Relaxed structures: P6/mmm YbSi2(11-20) on Fm-3m TaN(100)

2 cells of YbSi2(11-20) on 6 of TaN(100), with [0001] along [001]; the film is strained by +4.7% and −4.9% in the plane and +0.7% along its normal. The learned potential PET-MAD placed the film on the substrate, for up to three pairs of terminations. DFT then relaxed up to 6 Å on each side of the interface, with the rest of the substrate held and the rest of the film rigid, and the same atoms of each slab alone.

The interface (36 N, 24 Si, 36 Ta and 12 Yb atoms), relaxed in r2SCAN+rVV10:
108
Lattice="3.1032 3.1032 0 -9.3095 9.3095 0 0 0 38.4" pbc="T T F"
N -0.277 3.003 7.198
N 2.826 3.003 7.198
N -3.381 6.106 7.198
N -0.277 6.106 7.198
N -6.484 9.209 7.198
N -3.381 9.209 7.198
Ta 1.273 1.448 7.559
Ta -1.831 4.551 7.559
Ta 1.272 4.551 7.559
Ta -4.934 7.654 7.559
Ta -1.831 7.654 7.559
Ta -4.934 10.757 7.559
Ta -0.238 3.025 9.485
Ta 2.865 3.025 9.485
Ta -3.341 6.128 9.485
Ta -0.238 6.128 9.485
Ta -6.444 9.231 9.485
Ta -3.341 9.231 9.485
N 1.314 1.476 9.736
N -1.789 4.58 9.736
N 1.314 4.58 9.736
N -4.892 7.683 9.736
N -1.789 7.683 9.736
N -4.892 10.786 9.736
N -0.301 3.011 11.739
N 2.802 3.011 11.739
N -3.404 6.114 11.739
N -0.301 6.114 11.739
N -6.507 9.217 11.739
N -3.404 9.217 11.739
Ta 1.259 1.462 11.951
Ta -1.844 4.565 11.951
Ta 1.259 4.565 11.951
Ta -4.947 7.668 11.951
Ta -1.844 7.668 11.951
Ta -4.947 10.771 11.951
Ta -0.166 3.099 13.94
Ta -0.314 6.077 13.946
Ta -3.285 6.218 13.941
Ta -6.361 9.333 13.95
Ta 2.776 2.975 13.964
Ta -3.411 9.16 13.965
N 1.235 1.404 14.159
N -1.862 4.523 14.187
N 1.364 4.664 14.195
N -4.982 7.62 14.155
N -1.725 7.753 14.201
N -4.807 10.888 14.159
N -0.353 6.038 16.14
N 2.754 2.988 16.171
N -0.176 3.108 16.173
N -3.286 6.215 16.178
N -3.403 9.14 16.171
N -6.368 9.335 16.176
Ta 1.219 1.422 16.402
Ta -1.917 4.478 16.437
Ta 1.337 4.697 16.445
Ta -4.978 7.613 16.396
Ta -4.826 10.873 16.387
Ta -1.696 7.727 16.457
Ta -0.412 3 18.441
Ta 3.028 3.042 18.404
Ta -3.364 9.415 18.405
N 1.363 1.635 18.515
N -1.625 4.765 18.471
Ta -3.4 5.976 18.454
N -4.774 7.753 18.501
Ta -6.59 9.12 18.544
N -5.089 10.618 18.49
N 1.228 4.458 18.597
N -1.946 7.622 18.607
Ta -0.149 6.249 19.059
Si -6.61 7.468 20.808
Si -8.227 9.1 20.82
Si -1.346 3.376 20.909
Si -2.986 5.021 20.904
Yb 1.442 3.48 21.019
Yb -2.797 7.856 21.029
Si -5.273 7.448 22.73
Si 1.065 1.119 22.757
Yb -0.732 5.649 22.831
Si -0.869 2.39 22.945
Si -3.809 5.667 22.947
Yb -5.358 10.329 23.089
Yb 1.69 3.359 24.935
Si -1.22 3.564 24.902
Si -3.263 4.626 24.918
Si -6.211 7.818 24.855
Yb -3.1 7.911 24.931
Si -7.696 9.564 24.863
Si 0.867 0.963 26.907
Si -0.729 2.574 26.911
Si -3.788 5.618 26.907
Yb -0.714 5.643 26.901
Si -5.384 7.229 26.911
Yb -5.369 10.297 26.901
Si -1.467 3.277 28.978
Yb 1.608 3.317 29.048
Si -3.083 4.906 28.984
Si -6.122 7.932 28.978
Yb -3.047 7.972 29.048
Si -7.737 9.561 28.984
Yb -0.722 5.645 31.012
Yb -5.377 10.3 31.012
Si 0.867 0.957 31.071
Si -0.76 2.584 31.064
Si -3.788 5.612 31.071
Si -5.415 7.239 31.064

The strained slab of P6/mmm YbSi2(11-20) alone (24 Si and 12 Yb atoms), relaxed in r2SCAN+rVV10:
36
Lattice="3.1032 3.1032 0 -9.3095 9.3095 0 0 0 24" pbc="T T F"
Si -1.474 3.161 6.847
Si -3.156 4.777 6.846
Si -7.777 9.464 6.847
Si -6.161 7.781 6.85
Yb 1.531 3.159 7.088
Yb -3.057 7.881 7.09
Yb -0.767 5.516 8.877
Yb -5.415 10.179 8.876
Si -0.866 2.4 8.96
Si -3.775 5.524 8.961
Si -5.401 7.176 8.965
Si -8.525 10.083 8.961
Si -1.284 3.426 10.992
Si -3.339 4.504 10.991
Si -6.433 7.588 10.995
Si -7.505 9.648 10.991
Yb 1.679 3.303 11.057
Yb -3.199 7.733 11.057
Si 0.816 0.836 13.007
Si -0.78 2.447 13.011
Si -3.839 5.491 13.007
Yb -0.765 5.516 13.001
Si -5.434 7.101 13.011
Yb -5.42 10.17 13.001
Si -1.518 3.151 15.078
Yb 1.557 3.19 15.148
Si -3.134 4.779 15.084
Si -6.173 7.805 15.078
Yb -3.098 7.845 15.148
Si -7.788 9.434 15.084
Yb -0.773 5.518 17.112
Yb -5.428 10.173 17.112
Si 0.816 0.83 17.171
Si -0.811 2.457 17.164
Si -3.839 5.485 17.171
Si -5.466 7.112 17.164
